Relaxed structures from a DFT study of an O vacancy near the interface of HfO2/SiO2 on Si0.75Ge0.25(001) strained to Si

They can include metastable forms and reference structures, such as a clean host or a free molecule. Learned potentials proposed many of the starting structures, and made any amorphous part.

A reaction's end (FGe22H5Hf33O129Si100), relaxed in HSE06:
290
Lattice="10.8885 0 0 0 10.8885 0 1.0626 -0.3853 38.1647" pbc="T T T"
O 2.866 2.769 0.106
Si 4.068 3.866 0.235
O 8.339 8.143 0.155
Si 9.5 9.278 0.212
Si 1.619 1.752 0.345
Si 2.026 7.077 0.3
Si 4.096 9.402 0.292
Si 7.228 6.994 0.416
Si 7.52 1.811 0.505
Si 9.158 3.575 0.506
Si 0.273 8.152 1.509
Ge 2.855 0.067 1.559
Si 8.542 0.061 1.643
Si 5.7 2.788 1.623
Si 3.097 5.521 1.641
Ge 5.613 8.194 1.645
Ge 8.328 5.4 1.747
Ge 0.09 2.765 1.777
Si 4.324 1.387 2.95
Ge 1.584 4.228 3
Si 9.84 6.802 2.967
Si 1.547 9.531 2.982
Ge 7.048 9.63 2.978
Si 6.94 4.102 3.146
Si 4.363 6.812 3.121
Si 9.792 1.3 3.184
Ge 8.436 8.175 4.35
Si 5.644 0.058 4.381
Si 8.376 2.727 4.43
Ge 2.961 2.753 4.36
Si 0.232 5.523 4.439
Si 2.943 8.212 4.375
Si 0.29 -0.033 4.477
Si 5.683 5.485 4.525
Si 1.621 1.382 5.806
Si 7.006 1.385 5.756
Si 4.288 4.119 5.79
Si 9.766 4.11 5.779
Si 7.079 6.846 5.826
Si 1.598 6.869 5.758
Si 9.775 9.532 5.779
Si 4.318 9.563 5.77
Ge 8.39 0.02 7.133
Ge 5.645 2.735 7.15
Si 3.003 0.061 7.165
Si 0.244 2.749 7.155
Ge 2.937 5.498 7.164
Si 8.456 5.497 7.171
Ge 0.22 8.166 7.177
Si 5.69 8.207 7.162
Si 9.773 1.389 8.519
Si 1.577 4.117 8.548
Ge 7.031 4.157 8.53
Si 4.346 6.841 8.546
Ge 1.612 9.588 8.547
Si 4.327 1.383 8.591
Si 9.777 6.811 8.611
Si 7.047 9.543 8.551
Si 5.727 0.026 9.92
Si 11.074 0.026 9.905
Ge 8.399 2.74 9.923
Si 2.981 2.811 9.9
Si 5.662 5.495 9.941
Si 8.404 8.2 9.933
Si 11.16 5.465 9.967
Ge 3.001 8.195 9.969
Si 1.586 1.417 11.133
Si 7.035 1.373 11.339
Si 9.746 4.135 11.278
Si 7.015 6.863 11.276
Si 4.421 9.572 11.304
Si 9.744 9.556 11.338
Si 4.335 4.142 11.352
Si 1.633 6.814 11.367
Ge 2.987 0.115 12.504
Ge 11.106 2.696 12.551
Si 8.399 0.051 12.725
Si 5.672 2.72 12.705
Ge 8.348 5.489 12.665
Si 11.123 8.177 12.687
Si 3.091 5.579 12.77
Ge 5.75 8.216 12.778
Ge 1.599 4.134 13.889
Si 1.713 9.561 13.867
Si 9.822 1.326 14.052
Si 4.297 1.368 14.065
Si 7.019 4.053 14.078
Si 9.723 6.861 14.074
Si 4.436 6.899 14.31
Ge 7.085 9.682 14.285
Si 2.638 2.526 15.227
Si 10.905 5.224 15.237
Si 0.59 0.152 15.257
Si 8.722 2.957 15.292
Si 3.332 8.759 15.369
Si 5.085 10.472 15.387
H 6.917 7.309 15.5
Si 8.276 8.006 15.549
Si 6 5.552 15.618
O 1.593 1.362 15.691
O 9.849 4.062 15.762
H 0.761 5.834 16.356
F 7.389 5.511 16.521
O 8.084 2.242 16.616
O 3.016 3.287 16.606
O 11.205 10.237 16.665
H 5.357 0.016 16.787
O 2.501 8.661 16.818
O 4.995 5.311 16.89
O 8.793 8.048 17.114
Si 1.266 9.341 17.647
Si 7.773 2.693 18.137
Si 2.501 3.348 18.134
O 6.316 3.411 18.133
O 9.991 5.901 18.147
O 0.977 3.935 18.218
Si 5.209 4.572 18.317
Si 9.736 7.485 18.326
O 11.173 8.225 18.286
O 9.118 3.483 18.622
O 2.586 1.861 18.731
O 3.713 4.184 18.843
Si 10.416 4.469 18.787
O 1.911 10.217 18.843
O 7.484 1.418 19.066
O 5.881 5.515 19.451
Si 1.994 0.715 19.679
O 8.996 7.747 19.772
O 11.375 1.208 20.042
O 6.61 10.047 20.124
Si 7.48 0.518 20.392
O 10.646 4.692 20.358
O 9.059 0.209 20.657
O 2.861 0.558 21.026
Si 6.334 5.155 20.965
Si 10.332 0.992 21.228
O 7.774 4.506 21.256
Si 9.165 7.966 21.372
Hf 5.956 8.768 21.451
O 5.233 4.133 21.608
O 6.331 6.633 21.654
O 6.988 1.212 21.758
O 3.21 5.743 21.835
O 10.326 8.918 21.776
Hf 9.668 4.436 21.984
O 4.113 8.212 22.043
O 9.993 2.386 22.06
O 9.276 6.549 22.212
O 7.814 8.532 22.185
O 2.803 3.134 22.337
O 1.52 7.684 22.32
Si 3.842 4.351 22.361
O 11.003 0.255 22.507
Si 2.98 7.172 22.537
O 5.382 10.236 22.729
Hf 3.087 1.019 22.933
O 11.237 4.785 23.306
Hf 0.663 9.216 23.295
O 2.559 9.941 23.445
Hf 7.542 6.614 23.474
Hf 6.536 0.839 23.66
O 4.845 1.918 23.725
O 1.544 1.802 23.887
O 3.801 4.583 24.015
O 6.432 4.992 23.986
Hf 10.398 1.525 24.118
O 8.365 1.964 24.149
O 8.816 4.848 24.102
O 3.316 7.194 24.208
O 5.846 7.591 24.199
Hf 1.802 3.814 24.336
Hf 4.412 9.178 24.283
O 11.425 7.812 24.826
Hf 10.389 6.015 24.886
O 8.692 7.42 24.934
O 10.608 10.595 24.902
O 6.186 10.146 25.043
Hf 5.007 5.903 25.15
O 3.676 0.316 25.227
Hf 7.461 3.591 25.172
O 10.967 3.05 25.423
O 1.34 5.469 25.613
O 6.535 1.666 25.672
Hf 4.5 2.173 25.859
O 2.677 2.991 26.053
O 5.55 3.993 26.094
Hf 2.123 7.3 26.17
O 3.678 8.758 26.183
O 6.665 6.256 26.489
O 3.721 6.01 26.669
O 8.578 9.751 26.675
O 9.754 5.983 26.763
Hf 6.796 -0.257 26.902
Hf 8.272 7.565 26.935
O 1.428 0.756 27.023
O 1.254 9.105 27.034
Hf 10.497 10.408 26.953
O 7.954 3.738 27.066
Hf 2.991 10.454 27.069
O 9.901 1.438 27.204
Hf 0.911 2.695 27.322
O 4.662 0.887 27.503
O 6.475 8.814 27.717
Hf 6.484 4.905 28.057
O 1.911 6.883 28.227
O 9.95 7.921 28.174
O 7.231 1.128 28.331
O 10.358 3.9 28.359
Hf 8.845 2.483 28.535
O 2.215 3.773 28.482
O 4.883 3.67 28.637
Hf 3.354 5.456 28.654
O 7.999 6.161 28.704
Hf 9.932 5.846 28.902
O 5.193 6.387 29.005
O 2.749 9.699 29.032
O 10.597 10.312 29.034
Hf 11.697 8.496 29.135
Hf 5.571 1.867 29.359
O 0.902 1.855 29.523
O 7.276 3.453 29.567
Hf 5.751 8.324 29.55
O 5.381 10.472 29.807
O 3.709 1.493 30.059
O 11.038 6.925 30.27
O 9.243 1.853 30.423
Hf 2.339 2.958 30.364
O 2.874 5.093 30.538
O 7.364 8.213 30.535
Hf 10.874 0.472 30.743
Hf 3.585 10.351 30.681
O 9.529 4.629 30.918
O 0.891 9.343 31.043
O 4.397 8.47 31.055
O 5.841 2.477 31.403
Hf 7.912 3.225 31.556
O 1.931 0.83 31.766
O 1.052 3.67 31.828
Si 10.572 4.478 32.131
Si 7.704 8.401 32.1
O 3.501 3.375 32.222
O 7.066 4.909 32.249
Hf 11.151 7.849 32.301
O 9.868 0.087 32.44
O 2.39 7.198 32.421
O 9.162 7.84 32.358
O 7.456 9.943 32.489
Hf 2.506 5.172 32.621
Si 4.819 2.584 32.674
O 7.806 1.697 32.798
O 11.232 5.796 32.773
O 6.5 7.579 32.915
O 3.204 9.827 32.86
O 4.24 1.106 33.041
Si 8.402 0.238 33.092
O 4.729 5.941 33.11
Hf 4.05 7.939 33.12
Si 2.733 0.46 33.153
O 9.771 3.57 33.244
Si 6.377 5.93 33.256
O 5.425 3.293 34.01
O 11.188 8.698 34.094
O 1.919 0.772 34.474
O 2.437 5.194 34.583
O 8.262 0.056 34.714
O 7.191 5.838 34.667
Si 9.986 3.419 34.901
O 3.418 7.603 34.977
O 11.512 2.87 35.245
O 8.8 2.485 35.434
O 9.63 4.894 35.441
O 9.268 7.451 35.412
O 3.489 2.52 35.498
Si 5.113 2.777 35.54
Si 10.763 8.124 35.53
Si 1.959 1.942 35.603
Si 8.491 6.049 35.629
Si 2.446 6.442 35.604
Si 7.809 1.227 35.727
O 6.199 1.554 35.672
O 11.83 6.97 35.892
O 5.451 3.77 36.79
O 10.824 9.198 36.779
O 1.879 1.25 37.063
O 2.861 5.878 37.074
O 7.879 5.988 37.13
O 8.124 0.772 37.234
H 5.813 9.591 37.254
H 10.712 3.624 37.351
O 4.042 7.925 37.982
